Relaxed structures from a DFT study of C on O's site in Ga2O3 (C2/m)

They can include metastable forms and reference structures, such as a clean host or a free molecule. Learned potentials proposed many of the starting structures, and made any amorphous part.

A periodic cell (CGa68O101, charge -2), relaxed in HSE06:
170
Lattice="-3.3507 -4.5598 -11.2842 -1.3888 -12.1593 5.641 -10.8679 6.0797 -5.6454" pbc="T T T"
Ga -13.532 1.507 -15.256
O -13.058 -4.556 -13.496
O -13.077 -1.528 -13.486
O -13.109 1.488 -13.484
Ga -10.174 -3.031 -12.942
Ga -10.18 0.012 -12.938
O -9.195 -4.554 -12.651
O -9.193 -1.509 -12.645
Ga -13.397 -6.077 -12.331
Ga -13.405 -3.046 -12.33
Ga -13.422 -0.011 -12.317
O -11.515 -6.067 -11.655
O -5.407 -4.572 -11.616
O -11.517 -3.039 -11.649
O -11.518 -0.033 -11.646
O -13.566 -7.593 -10.929
O -7.449 -6.092 -10.918
O -13.571 -4.556 -10.939
O -7.438 -3.034 -10.912
O -13.582 -1.534 -10.919
Ga -11.673 1.538 -10.255
Ga -11.693 -10.627 -10.224
Ga -11.679 -7.588 -10.216
Ga -5.564 -6.091 -10.242
Ga -11.671 -4.561 -10.224
Ga -5.567 -3.054 -10.23
Ga -11.678 -1.516 -10.24
O -9.756 -7.606 -9.93
O -3.653 -6.092 -9.904
O -9.749 -4.552 -9.93
O -9.759 -1.522 -9.909
O -9.747 1.51 -9.911
Ga -8.777 -9.122 -9.624
Ga -8.789 -6.081 -9.616
Ga -8.772 -3.039 -9.612
Ga -8.77 -0.006 -9.622
O -12.05 -12.145 -9.065
O -12.017 -9.113 -9.073
O -5.889 -7.622 -9.095
O -11.957 -6.072 -9.093
O -5.914 -4.58 -9.076
O -12.003 -3.032 -9.088
O -5.862 -1.521 -9.075
O -12.002 0.007 -9.085
O -11.98 3.056 -9.102
O -8.316 -12.164 -7.856
O -8.279 -9.136 -7.861
O -8.277 -6.082 -7.861
O -8.271 -3.028 -7.853
O -8.301 0.003 -7.851
Ga -5.438 -10.661 -7.327
Ga -11.558 -9.104 -7.29
Ga -5.452 -7.626 -7.315
Ga -5.461 -4.587 -7.305
Ga -11.549 -3.043 -7.302
Ga -5.387 -1.52 -7.294
Ga -11.545 0.004 -7.311
Ga -11.553 3.051 -7.332
Ga -11.598 -6.076 -7.241
O -10.513 -7.619 -7.071
O -10.512 -4.535 -7.075
O -4.441 -12.173 -7.034
O -10.558 -10.641 -7.028
O -4.451 -9.139 -7.035
O -4.474 -6.108 -7.013
O -4.48 -3.081 -7.015
O -10.545 -1.51 -7.035
O -10.559 1.529 -7.02
O -10.564 4.557 -6.969
Ga -8.663 -13.678 -6.689
Ga -8.656 -10.643 -6.7
Ga -8.657 -7.603 -6.706
Ga -8.658 -4.561 -6.704
Ga -2.553 -3.054 -6.664
Ga -8.64 -1.518 -6.696
Ga -8.645 1.518 -6.685
O -6.771 -13.689 -6.026
O -6.771 -10.658 -6.02
O -12.913 -9.252 -6.05
O -6.788 -7.612 -6.016
C -12.957 -6.083 -5.956
O -6.792 -4.569 -5.999
O -6.753 -1.504 -6.008
O -6.753 1.516 -6
O -8.817 -12.172 -5.28
O -8.816 -9.151 -5.28
O -8.829 -6.085 -5.293
O -2.721 -4.628 -5.265
O -8.813 -3.013 -5.286
O -8.813 0.013 -5.286
O -8.822 3.036 -5.266
O -2.791 -1.724 -5.244
Ga -6.933 -12.169 -4.606
Ga -6.955 -9.124 -4.598
Ga -13.095 -7.518 -4.635
Ga -6.968 -6.077 -4.599
Ga -6.958 -3.037 -4.593
Ga -6.923 0.009 -4.601
Ga -6.954 3.053 -4.582
O -5.054 -15.232 -4.307
O -5.027 -12.164 -4.314
O -5.054 -9.099 -4.329
O -5.063 -6.078 -4.274
O -11.132 -1.512 -4.281
O -11.148 1.517 -4.281
O -11.114 -7.623 -4.188
O -11.112 -4.539 -4.198
O -5.086 -3.063 -4.233
O -5.03 0.004 -4.246
Ga -4.071 -13.707 -4.027
Ga -4.073 -10.621 -4.028
Ga -10.148 -9.131 -3.963
Ga -4.066 -7.592 -3.985
Ga -10.174 -6.081 -3.982
Ga -4.062 -4.562 -3.986
Ga -10.146 -3.031 -3.971
Ga -4.066 -1.543 -3.973
Ga -10.154 0.003 -3.987
Ga -10.172 3.038 -3.979
O -7.254 -10.651 -3.434
O -7.308 -7.598 -3.446
O -7.326 -4.56 -3.436
O -7.293 -1.506 -3.44
O -7.289 1.524 -3.43
O -3.666 -13.764 -2.268
O -3.662 -10.559 -2.273
O -9.678 -9.131 -2.184
O -3.629 -7.574 -2.216
O -9.69 -6.078 -2.192
O -3.604 -4.556 -2.21
O -9.679 -3.023 -2.195
O -3.634 -1.532 -2.19
O -3.628 1.527 -2.188
Ga -6.78 -10.645 -1.652
Ga -6.856 -7.582 -1.668
Ga -6.852 -4.549 -1.666
Ga -6.831 -1.512 -1.667
O -5.782 -12.161 -1.368
O -5.869 -9.084 -1.383
O -5.864 -6.064 -1.379
O -5.857 -3.039 -1.374
O -11.95 -4.558 -1.346
Ga -3.816 -12.161 -1.149
Ga -10.045 -4.554 -1.053
Ga -3.928 -0.004 -1.053
Ga -3.94 -9.107 -1.032
Ga -10.049 -7.594 -1.049
Ga -3.939 -6.074 -1.049
Ga -3.94 -3.044 -1.044
O -2.041 -8.988 -0.419
O -2.028 -6.048 -0.382
O -8.173 -4.552 -0.352
O -2.033 -3.04 -0.381
O -8.178 -7.586 -0.349
O -4.179 -10.436 0.391
O -4.102 -7.534 0.36
O -10.223 -6.075 0.378
O -4.093 -4.554 0.354
Ga -2.226 -10.727 1.007
Ga -2.186 -7.624 1.014
Ga -2.191 -4.573 1.019
O -6.466 -9.088 1.413
O -6.428 -6.073 1.378
Ga -5.45 -10.612 1.668
Ga -5.433 -7.594 1.652
O -2.502 -9.139 2.171
O -2.523 -6.095 2.181
O -2.676 -12.161 2.34
Ga -2.081 -9.138 3.944
Ga -2.083 -12.16 4.028

A periodic cell (CGa68O101, charge -1, net moment 1 μB), relaxed in HSE06:
170
Lattice="-3.3507 -4.5598 -11.2842 -1.3888 -12.1593 5.641 -10.8679 6.0797 -5.6454" pbc="T T T"
Ga -13.511 -1.494 -15.262
Ga -13.515 1.532 -15.269
O -13.016 -4.525 -13.486
O -13.045 -1.505 -13.487
O -13.06 1.522 -13.493
Ga -10.181 -3.033 -12.943
Ga -10.176 0.006 -12.943
O -9.204 -4.557 -12.652
O -9.193 -1.513 -12.648
Ga -13.39 -6.08 -12.388
Ga -13.396 -3.038 -12.34
Ga -13.4 0.002 -12.331
O -5.392 -4.553 -11.656
O -11.52 -6.078 -11.646
O -11.51 -3.027 -11.634
O -11.515 0.007 -11.643
O -13.566 -7.6 -10.926
O -7.451 -6.063 -10.925
O -13.568 -4.561 -10.932
O -7.446 -3.038 -10.92
O -13.564 -1.52 -10.924
Ga -5.552 -6.075 -10.25
Ga -11.666 -10.632 -10.239
Ga -11.685 -7.594 -10.242
Ga -11.69 -4.557 -10.236
Ga -5.554 -3.039 -10.248
Ga -11.68 -1.523 -10.226
Ga -11.681 1.513 -10.233
O -9.774 -7.594 -9.905
O -3.639 -6.059 -9.913
O -9.775 -4.557 -9.91
O -9.769 -1.521 -9.91
O -9.767 1.51 -9.91
Ga -8.771 -9.109 -9.62
Ga -8.785 -6.075 -9.621
Ga -8.784 -3.041 -9.618
Ga -8.778 -0.007 -9.616
O -12.008 -12.15 -9.08
O -12.018 -9.116 -9.077
O -5.91 -7.581 -9.088
O -12.024 -6.077 -9.077
O -5.895 -4.557 -9.088
O -12.019 -3.041 -9.07
O -5.895 -1.524 -9.087
O -12.015 -0.002 -9.072
O -12.022 3.031 -9.079
O -8.336 -12.156 -7.838
O -8.349 -9.107 -7.837
O -8.327 -6.075 -7.846
O -8.321 -3.034 -7.849
O -8.316 -0.007 -7.847
Ga -5.447 -10.632 -7.329
Ga -11.564 -9.114 -7.302
Ga -5.436 -7.605 -7.319
Ga -11.568 -6.075 -7.301
Ga -5.434 -4.571 -7.316
Ga -11.574 -3.046 -7.283
Ga -5.449 -1.531 -7.31
Ga -11.571 0.01 -7.284
Ga -11.562 3.04 -7.303
O -4.452 -12.161 -7.062
O -10.579 -10.634 -7.008
O -4.445 -9.121 -7.022
O -10.581 -7.594 -7.007
O -4.441 -6.088 -7.025
O -10.57 -4.563 -7.014
O -4.451 -3.048 -7.027
O -10.584 -1.518 -7.009
O -10.565 1.526 -7.018
O -10.572 4.561 -7.018
Ga -8.669 -13.68 -6.69
Ga -8.665 -10.634 -6.688
Ga -8.668 -7.592 -6.684
Ga -8.659 -4.553 -6.683
Ga -2.54 -3.042 -6.689
Ga -8.668 -1.52 -6.667
Ga -8.653 1.514 -6.679
O -6.78 -13.682 -6.01
O -6.775 -10.641 -6.007
O -12.908 -9.126 -6.007
O -6.773 -7.609 -6.013
O -12.915 -6.111 -6.014
O -6.762 -4.586 -6.014
O -6.777 -1.523 -6.008
O -6.754 1.542 -6.007
O -8.83 -12.159 -5.277
O -8.826 -9.126 -5.272
O -8.822 -6.101 -5.275
O -2.704 -4.564 -5.283
O -8.796 -3.087 -5.292
O -2.711 -1.539 -5.283
O -8.792 0.047 -5.292
O -8.816 3.061 -5.275
Ga -6.943 -12.163 -4.604
Ga -6.937 -9.124 -4.603
Ga -13.071 -7.61 -4.602
Ga -6.935 -6.087 -4.604
Ga -6.951 -3.044 -4.596
Ga -6.944 0.01 -4.594
Ga -6.923 3.049 -4.599
O -5.031 -15.196 -4.276
O -5.033 -12.169 -4.301
O -5.027 -9.122 -4.281
O -11.158 -7.626 -4.265
O -5.025 -6.088 -4.283
O -11.169 -4.623 -4.256
O -5.039 -3.035 -4.292
C -11.235 -1.521 -4.319
O -5.034 0.005 -4.274
O -11.166 1.581 -4.26
Ga -4.039 -13.679 -3.99
Ga -4.048 -10.65 -4.006
Ga -10.165 -9.136 -3.973
Ga -4.038 -7.605 -3.985
Ga -10.164 -6.109 -3.974
Ga -4.058 -4.555 -4
Ga -10.203 -3.05 -3.995
Ga -4.053 -1.518 -3.987
Ga -10.2 0.007 -3.997
O -7.271 -10.643 -3.441
O -7.27 -7.606 -3.44
O -7.26 -4.573 -3.439
O -7.275 -1.516 -3.445
O -7.261 1.538 -3.437
O -3.592 -13.688 -2.213
O -3.618 -10.668 -2.232
O -9.703 -9.126 -2.201
O -3.587 -7.601 -2.211
O -9.697 -6.098 -2.199
O -3.62 -4.536 -2.23
O -9.668 -3.078 -2.199
O -3.606 -1.515 -2.211
O -3.617 1.513 -2.198
Ga -6.812 -10.643 -1.666
Ga -6.816 -7.601 -1.665
Ga -6.823 -4.56 -1.661
Ga -6.84 -1.515 -1.669
O -5.846 -12.175 -1.385
O -5.827 -9.12 -1.378
O -5.832 -6.081 -1.371
O -11.964 -4.563 -1.379
O -5.852 -3.031 -1.376
Ga -3.934 -12.17 -1.05
Ga -3.916 -9.141 -1.07
Ga -3.919 -6.062 -1.068
Ga -10.046 -4.565 -1.052
Ga -3.938 -3.033 -1.05
Ga -10.048 -7.606 -1.04
Ga -3.94 -0.001 -1.045
O -2.088 -9.229 -0.414
O -8.151 -7.596 -0.361
O -2.087 -5.969 -0.416
O -8.153 -4.57 -0.352
O -2.045 -3.007 -0.374
O -4.112 -10.679 0.344
O -4.111 -4.519 0.345
O -4.07 -7.597 0.361
O -10.21 -6.076 0.363
Ga -2.205 -10.648 1.039
Ga -2.203 -4.554 1.036
Ga -2.258 -7.601 1.115
O -6.4 -9.109 1.371
O -6.403 -6.075 1.377
Ga -5.423 -10.639 1.66
Ga -5.41 -7.593 1.664
O -2.561 -12.181 2.201
O -2.69 -9.193 2.23
O -2.69 -6.008 2.229
Ga -2.086 -12.161 3.969
Ga -2.097 -9.131 3.958

A periodic cell (CGa68O101, charge +1, net moment 1 μB), relaxed in HSE06:
170
Lattice="-3.3507 -4.5598 -11.2842 -1.3888 -12.1593 5.641 -10.8679 6.0797 -5.6454" pbc="T T T"
Ga -13.527 1.512 -15.264
O -13.055 -4.56 -13.507
O -13.055 -1.517 -13.51
O -13.084 1.521 -13.482
Ga -10.173 -3.055 -12.958
Ga -10.262 -0.075 -12.913
O -9.185 -4.565 -12.663
O -9.2 -1.521 -12.634
Ga -13.454 -0.015 -12.354
Ga -13.376 -6.084 -12.34
Ga -13.385 -3.043 -12.345
O -11.518 -3.047 -11.659
O -11.596 -0.025 -11.653
O -11.509 -6.087 -11.646
O -5.392 -4.564 -11.648
O -13.546 -7.624 -10.906
O -7.442 -6.089 -10.924
O -13.557 -4.57 -10.932
O -7.435 -3.046 -10.927
O -13.576 -1.522 -10.922
C -9.595 1.518 -10.634
Ga -11.686 -10.645 -10.255
Ga -11.829 1.525 -10.251
Ga -11.671 -7.608 -10.23
Ga -5.559 -6.085 -10.238
Ga -11.679 -4.575 -10.237
Ga -5.547 -3.049 -10.245
Ga -11.692 -1.548 -10.238
O -9.77 -7.614 -9.906
O -3.648 -6.086 -9.911
O -9.772 -4.587 -9.913
O -9.785 -1.591 -9.927
Ga -8.819 -0.046 -9.72
Ga -8.791 -9.136 -9.634
Ga -8.778 -6.098 -9.621
Ga -8.772 -3.08 -9.625
O -5.908 -7.611 -9.081
O -12.019 -6.097 -9.071
O -5.906 -4.566 -9.086
O -12.041 -3.055 -9.08
O -5.881 -1.531 -9.083
O -11.962 0.015 -9.093
O -11.969 3.03 -9.089
O -11.98 -12.134 -9.044
O -11.974 -9.159 -9.03
O -8.32 -3.052 -7.851
O -8.384 0.006 -7.931
O -8.425 -12.123 -7.837
O -8.428 -9.165 -7.832
O -8.337 -6.096 -7.841
Ga -5.357 -10.646 -7.321
Ga -11.653 -9.05 -7.26
Ga -5.436 -7.605 -7.31
Ga -11.568 -6.068 -7.294
Ga -5.466 -4.56 -7.31
Ga -11.574 -3.042 -7.306
Ga -5.449 -1.512 -7.306
Ga -11.56 0.001 -7.297
Ga -11.563 3.046 -7.295
O -10.566 1.524 -7.073
O -4.41 -12.178 -7.018
O -4.418 -9.107 -7.027
O -10.592 -7.602 -6.978
O -4.47 -6.076 -7.022
O -10.58 -4.556 -7.012
O -4.48 -3.04 -7.012
O -10.585 -1.524 -7.023
O -10.583 4.567 -7.015
Ga -8.651 -13.683 -6.684
Ga -8.658 -7.604 -6.677
Ga -8.671 -4.562 -6.685
Ga -2.594 -3.025 -6.699
Ga -8.674 -1.513 -6.727
Ga -8.656 1.518 -6.744
Ga -8.487 -10.645 -6.638
O -10.794 -10.641 -6.423
O -6.756 -13.693 -6.02
O -6.687 -10.644 -6.01
O -12.991 -9.088 -6.004
O -6.767 -7.597 -6.014
O -12.919 -6.07 -6.006
O -6.79 -4.559 -6.002
O -6.801 -1.5 -6.026
O -6.789 1.528 -6.042
O -8.746 -12.186 -5.301
O -8.751 -9.1 -5.293
O -8.832 -6.077 -5.274
O -2.765 -4.554 -5.27
O -8.837 -3.034 -5.285
O -2.724 -1.508 -5.268
O -8.834 0.013 -5.32
O -8.823 3.053 -5.3
Ga -6.901 -12.179 -4.575
Ga -6.907 -9.102 -4.568
Ga -13.093 -7.566 -4.59
Ga -6.952 -6.075 -4.595
Ga -6.971 -3.031 -4.598
Ga -6.957 0.006 -4.616
Ga -6.942 3.039 -4.613
O -5.028 -15.205 -4.269
O -5.003 -12.166 -4.273
O -5.01 -9.119 -4.268
O -11.182 -7.528 -4.274
O -5.047 -6.085 -4.266
O -11.168 -4.534 -4.263
O -5.065 -3.02 -4.271
O -11.158 -1.509 -4.272
O -5.05 0.013 -4.277
O -11.154 1.52 -4.299
Ga -10.216 -9.073 -4.072
Ga -4.033 -13.69 -3.981
Ga -4.023 -10.641 -3.982
Ga -4.04 -7.593 -3.976
Ga -10.168 -6.04 -3.97
Ga -4.109 -4.548 -3.966
Ga -10.168 -3.024 -3.977
Ga -4.068 -1.506 -3.979
Ga -10.158 0.006 -4
Ga -10.168 3.037 -4.002
O -7.247 -10.642 -3.448
O -7.274 -7.591 -3.428
O -7.288 -4.556 -3.433
O -7.302 -1.505 -3.446
O -7.288 1.531 -3.45
O -9.774 -9.125 -2.282
O -3.588 -13.68 -2.203
O -3.583 -10.635 -2.204
O -3.577 -7.587 -2.203
O -9.699 -6.076 -2.197
O -3.589 -4.553 -2.209
O -9.693 -3.048 -2.203
O -3.586 -1.52 -2.211
O -3.601 1.53 -2.208
Ga -6.809 -10.634 -1.671
Ga -6.819 -7.592 -1.656
Ga -6.833 -4.556 -1.66
Ga -6.828 -1.521 -1.674
O -5.838 -12.16 -1.375
O -5.831 -9.111 -1.371
O -5.841 -6.071 -1.354
O -11.952 -4.567 -1.375
O -5.842 -3.039 -1.375
Ga -10.061 -7.609 -1.075
Ga -3.923 0 -1.051
Ga -3.931 -12.151 -1.047
Ga -3.922 -9.114 -1.049
Ga -3.927 -6.073 -1.045
Ga -10.049 -4.562 -1.038
Ga -3.932 -3.035 -1.047
O -2.043 -9.111 -0.358
O -8.173 -7.611 -0.365
O -2.037 -6.072 -0.365
O -2.041 -3.044 -0.366
O -8.16 -4.567 -0.34
O -4.095 -10.63 0.361
O -4.091 -7.59 0.368
O -10.211 -6.086 0.376
O -4.093 -4.565 0.366
Ga -2.201 -7.595 1.047
Ga -2.202 -4.562 1.044
Ga -2.212 -10.624 1.053
O -6.428 -9.12 1.366
O -6.441 -6.09 1.399
Ga -5.441 -7.604 1.648
Ga -5.436 -10.638 1.655
O -2.569 -12.141 2.214
O -2.556 -9.105 2.212
O -2.541 -6.078 2.212
Ga -2.089 -12.153 3.983
Ga -2.063 -9.126 3.977

A periodic cell (CGa68O101, charge +2), relaxed in HSE06:
170
Lattice="-3.3507 -4.5598 -11.2842 -1.3888 -12.1593 5.641 -10.8679 6.0797 -5.6454" pbc="T T T"
Ga -13.537 -1.508 -15.259
Ga -13.547 1.522 -15.262
O -13.076 -4.546 -13.496
O -13.071 -1.514 -13.493
O -13.065 1.525 -13.497
Ga -10.167 -3.034 -12.946
Ga -10.167 0.002 -12.949
O -9.185 -4.56 -12.658
O -9.184 -1.517 -12.655
Ga -13.426 -6.062 -12.323
Ga -13.389 -3.037 -12.338
Ga -13.367 0.014 -12.334
O -5.373 -4.512 -11.718
O -11.507 -0.009 -11.65
O -11.524 -6.067 -11.646
O -11.508 -3.042 -11.648
O -7.392 -6.066 -11.05
O -13.579 -7.593 -10.924
O -13.577 -4.551 -10.938
O -7.44 -3.04 -10.933
O -13.579 -1.531 -10.941
Ga -5.53 -5.913 -10.408
Ga -5.565 -2.972 -10.251
Ga -11.659 -1.539 -10.258
Ga -11.704 -10.647 -10.227
Ga -11.705 -7.61 -10.243
Ga -11.681 -4.572 -10.246
Ga -11.67 1.518 -10.246
O -9.791 -7.638 -9.984
O -9.751 -4.587 -9.9
O -9.751 -1.543 -9.893
O -9.77 1.508 -9.903
Ga -8.777 -6.112 -9.797
O -3.721 -6.088 -9.847
Ga -8.806 -9.156 -9.63
Ga -8.757 -3.063 -9.603
Ga -8.774 -0.011 -9.631
O -12.04 -12.16 -9.07
O -12.021 -9.125 -9.078
O -12.021 -6.085 -9.087
O -5.911 -4.518 -9.127
O -12.008 -3.056 -9.088
O -5.918 -1.491 -9.072
O -12.022 -0.021 -9.109
O -12.012 3.033 -9.069
O -6.532 -7.051 -8.488
C -7.734 -6.737 -8.216
O -8.305 -12.182 -7.858
O -8.313 -9.197 -7.862
O -8.327 -3.071 -7.807
O -8.336 0.015 -7.847
Ga -11.522 -0.036 -7.364
Ga -5.445 -13.663 -7.305
Ga -5.478 -10.625 -7.336
Ga -11.544 -9.121 -7.308
Ga -11.559 -6.101 -7.319
Ga -5.44 -4.532 -7.345
Ga -11.546 -3.068 -7.321
Ga -5.439 -1.507 -7.303
Ga -11.558 3.037 -7.298
O -4.465 -9.098 -7.089
O -10.528 -7.597 -7.058
O -10.511 -4.598 -7.063
O -4.468 -12.132 -7.041
O -10.568 -10.644 -7.01
Ga -5.367 -7.559 -6.956
O -4.42 -6.034 -7.006
O -4.455 -3.031 -7.022
O -10.556 -1.55 -7.015
O -10.605 1.505 -6.981
O -10.6 4.564 -6.979
Ga -8.67 -13.686 -6.697
Ga -8.66 -10.68 -6.688
Ga -2.53 -3.036 -6.697
Ga -8.651 -1.481 -6.696
Ga -8.676 1.531 -6.679
Ga -8.647 -7.671 -6.611
Ga -8.722 -4.406 -6.46
O -6.819 -4.632 -6.076
O -6.781 -13.67 -6.006
O -6.778 -10.634 -6
O -12.888 -9.118 -6.01
O -12.889 -6.083 -6.026
O -6.785 -1.525 -5.998
O -6.792 1.525 -5.995
O -6.75 -7.63 -5.797
O -8.826 -12.155 -5.286
O -8.831 -9.116 -5.259
O -8.84 -6.048 -5.314
O -2.683 -4.553 -5.278
O -2.687 -1.525 -5.299
O -8.847 0.018 -5.275
O -8.859 3.042 -5.268
O -8.829 -2.987 -5.203
Ga -6.939 -12.14 -4.599
Ga -13.064 -7.613 -4.613
Ga -6.917 -2.994 -4.551
Ga -6.947 0.025 -4.589
Ga -6.957 3.046 -4.58
Ga -6.952 -9.123 -4.501
Ga -6.942 -6.088 -4.523
O -5.048 -15.196 -4.277
O -5.035 -12.161 -4.275
O -5.021 -9.121 -4.271
O -11.152 -7.601 -4.291
O -5.015 -6.088 -4.257
O -11.141 -4.546 -4.309
O -5.023 -3.05 -4.288
O -11.178 -1.497 -4.282
O -5.032 -0.003 -4.275
O -11.223 1.546 -4.232
Ga -4.051 -13.682 -3.982
Ga -4.042 -10.647 -3.986
Ga -10.185 -9.127 -3.969
Ga -4.018 -7.613 -3.965
Ga -10.185 -6.078 -3.982
Ga -4.023 -4.564 -3.985
Ga -4.033 -1.52 -4.017
Ga -10.186 0.018 -3.978
Ga -10.213 -3.011 -3.931
O -7.294 -10.643 -3.412
O -7.334 -7.585 -3.36
O -7.273 -4.542 -3.445
O -7.285 -1.493 -3.431
O -7.292 1.528 -3.429
O -3.545 -1.534 -2.254
O -3.581 -13.684 -2.214
O -3.578 -10.648 -2.216
O -9.748 -9.116 -2.192
O -3.575 -7.62 -2.202
O -9.744 -6.074 -2.208
O -3.576 -4.562 -2.195
O -9.713 -3.021 -2.186
O -3.582 1.531 -2.235
Ga -6.842 -4.549 -1.652
Ga -6.843 -1.506 -1.661
Ga -6.826 -10.639 -1.637
Ga -6.834 -7.597 -1.605
O -5.835 -12.157 -1.364
O -5.835 -9.118 -1.368
O -5.841 -6.065 -1.366
O -11.96 -4.536 -1.391
O -5.843 -3.029 -1.396
Ga -3.917 -12.166 -1.065
Ga -3.923 -9.144 -1.055
Ga -3.948 -6.112 -1.085
Ga -3.937 -3.032 -1.085
Ga -3.924 0.015 -1.132
Ga -10.065 -7.593 -1.042
Ga -10.064 -4.552 -1.041
O -2.019 -9.142 -0.376
O -2.032 -6.135 -0.443
O -8.189 -4.573 -0.372
O -8.193 -7.601 -0.341
O -2.015 -3.045 -0.258
O -4.082 -10.643 0.347
O -4.084 -7.6 0.353
O -10.248 -6.087 0.368
O -4.049 -4.518 0.398
Ga -2.148 -4.732 0.827
Ga -2.196 -10.652 1.022
Ga -2.216 -7.65 1.043
O -6.43 -6.107 1.348
O -6.428 -9.122 1.358
Ga -5.434 -10.637 1.632
Ga -5.43 -7.614 1.658
O -2.52 -12.164 2.174
O -2.537 -9.139 2.198
O -2.542 -6.064 2.154
Ga -2.048 -12.138 3.931

A periodic cell (CGa68O101, charge +3, net moment 1 μB), relaxed in HSE06:
170
Lattice="-3.3507 -4.5598 -11.2842 -1.3888 -12.1593 5.641 -10.8679 6.0797 -5.6454" pbc="T T T"
Ga -13.484 1.561 -15.243
O -13.035 -4.568 -13.523
O -13.055 -1.526 -13.515
O -13.056 1.528 -13.447
Ga -10.153 -3.028 -12.991
Ga -10.197 0.008 -12.948
O -9.197 -1.504 -12.669
O -9.197 -4.553 -12.64
Ga -13.4 -6.103 -12.426
Ga -13.411 -3.041 -12.398
Ga -13.393 -0.052 -12.339
O -11.518 -3.021 -11.708
O -11.496 -6.076 -11.582
O -5.382 -4.535 -11.623
O -11.53 0.008 -11.63
O -13.528 -7.623 -11.077
O -13.545 -4.603 -10.971
O -7.445 -6.061 -10.901
O -7.461 -3.046 -10.912
O -13.566 -1.544 -10.922
Ga -11.669 -7.71 -10.365
Ga -11.65 -4.453 -10.415
Ga -11.702 -10.671 -10.258
Ga -5.529 -6.051 -10.219
Ga -5.537 -3.016 -10.233
Ga -11.699 -1.511 -10.233
Ga -11.676 1.473 -10.165
O -9.833 -7.575 -9.864
O -3.614 -6.034 -9.901
O -9.834 -4.582 -9.87
O -9.801 -1.538 -9.919
O -9.787 1.521 -9.927
Ga -8.802 -9.095 -9.613
Ga -8.787 -6.078 -9.616
Ga -8.802 -3.052 -9.625
Ga -8.816 -0.014 -9.624
O -12.04 -12.169 -9.085
O -12.091 -9.124 -9.118
O -5.868 -7.565 -9.057
O -5.85 -4.525 -9.072
O -12.067 -3.086 -9.122
O -5.912 -1.517 -9.075
O -12.027 3.039 -9.089
O -12.043 -0.03 -9.043
O -12.369 -6.322 -8.805
C -13.707 -6.424 -8.544
O -8.325 -3.048 -7.862
O -8.344 -0.013 -7.859
O -8.329 -12.143 -7.816
O -8.328 -9.109 -7.849
O -8.321 -6.081 -7.849
Ga -11.593 -9.12 -7.35
Ga -5.459 -13.673 -7.299
Ga -5.462 -10.63 -7.289
Ga -5.418 -7.589 -7.284
Ga -5.399 -4.548 -7.305
Ga -11.598 -3.058 -7.345
Ga -5.435 -1.521 -7.317
Ga -11.568 -0.02 -7.268
Ga -11.572 3.035 -7.295
O -4.45 -12.154 -7.061
Ga -11.5 -6.099 -7.085
O -10.607 -10.625 -7.026
O -4.449 -9.125 -6.969
O -10.563 -7.629 -7.008
O -4.424 -6.07 -6.987
O -10.576 -4.561 -7.042
O -4.374 -3.008 -7.042
O -10.598 -1.556 -7.023
O -10.589 1.51 -7.023
O -10.586 4.559 -7.039
Ga -8.686 -13.673 -6.671
Ga -8.691 -10.615 -6.683
Ga -8.638 -7.602 -6.689
Ga -8.628 -4.557 -6.702
Ga -8.67 -1.531 -6.709
Ga -8.667 1.512 -6.711
Ga -2.583 -3.222 -6.48
O -12.967 -9.028 -6.072
O -6.802 -13.7 -6.009
O -6.8 -10.611 -5.998
O -6.762 -7.6 -5.99
O -6.741 -4.552 -6.016
O -6.754 -1.519 -6.018
O -6.756 1.507 -6.03
O -12.951 -6.071 -5.932
O -8.862 -12.156 -5.277
O -8.837 -9.115 -5.28
O -8.816 -6.073 -5.296
O -8.806 -3.041 -5.309
O -2.736 -1.533 -5.327
O -8.82 -0.01 -5.303
O -8.825 3.031 -5.302
O -2.697 -4.606 -5.191
Ga -7.017 -12.156 -4.603
Ga -6.962 -9.117 -4.59
Ga -13.044 -7.604 -4.557
Ga -6.92 -6.092 -4.601
Ga -6.931 -3.045 -4.606
Ga -6.939 -0.009 -4.624
Ga -6.95 3.042 -4.618
O -5.129 -12.161 -4.424
O -11.15 -7.587 -4.292
O -11.138 -4.567 -4.299
O -5.008 -3.05 -4.291
O -11.152 -1.512 -4.297
O -4.997 0.007 -4.332
O -11.153 1.536 -4.266
O -4.962 -15.116 -4.184
Ga -4.127 -10.671 -4.19
O -5.023 -9.124 -4.188
O -5.015 -6.109 -4.237
Ga -3.993 -13.584 -4.136
Ga -10.176 -9.122 -3.988
Ga -10.134 -6.083 -3.983
Ga -10.155 -3.033 -4.034
Ga -10.161 0.015 -4.013
Ga -10.168 3.066 -4.011
Ga -4.005 -7.611 -3.939
Ga -4.075 -4.581 -3.918
Ga -4.074 -1.523 -3.94
O -7.248 -4.569 -3.455
O -7.249 1.513 -3.473
O -7.292 -10.635 -3.432
O -7.28 -7.606 -3.432
O -7.241 -1.52 -3.442
O -3.356 -11.268 -2.5
O -9.665 -3.047 -2.276
O -9.725 -9.127 -2.218
O -3.565 -7.594 -2.152
O -9.702 -6.096 -2.217
O -3.572 -4.529 -2.17
O -3.587 -1.501 -2.188
O -3.602 1.53 -2.194
Ga -6.817 -10.648 -1.676
Ga -6.807 -7.613 -1.667
Ga -6.793 -4.578 -1.686
Ga -6.811 -1.522 -1.66
O -5.76 -12.173 -1.46
O -5.765 -9.148 -1.407
O -5.812 -6.096 -1.362
O -11.977 -4.553 -1.393
O -5.839 -3.042 -1.349
Ga -10.063 -7.614 -1.058
Ga -10.056 -4.575 -1.117
Ga -3.914 -6.016 -1.015
Ga -3.924 -3.009 -1.008
Ga -3.928 0.019 -1.015
Ga -4.018 -12.098 -0.761
Ga -3.974 -8.915 -0.832
O -2.094 -9.183 -0.41
O -8.153 -7.62 -0.377
O -8.148 -4.593 -0.406
O -2.045 -6.075 -0.327
O -2.035 -3.017 -0.342
O -4.131 -10.57 0.349
O -10.219 -6.085 0.342
O -4.099 -4.522 0.388
O -4.096 -7.527 0.453
Ga -2.166 -10.613 1.098
Ga -2.181 -7.533 1.112
Ga -2.198 -4.517 1.074
O -6.418 -9.085 1.343
O -6.451 -6.047 1.381
Ga -5.486 -10.608 1.704
Ga -5.481 -7.555 1.724
O -2.583 -12.149 2.211
O -2.54 -9.096 2.194
O -2.546 -6.033 2.228
Ga -2.097 -12.16 3.99
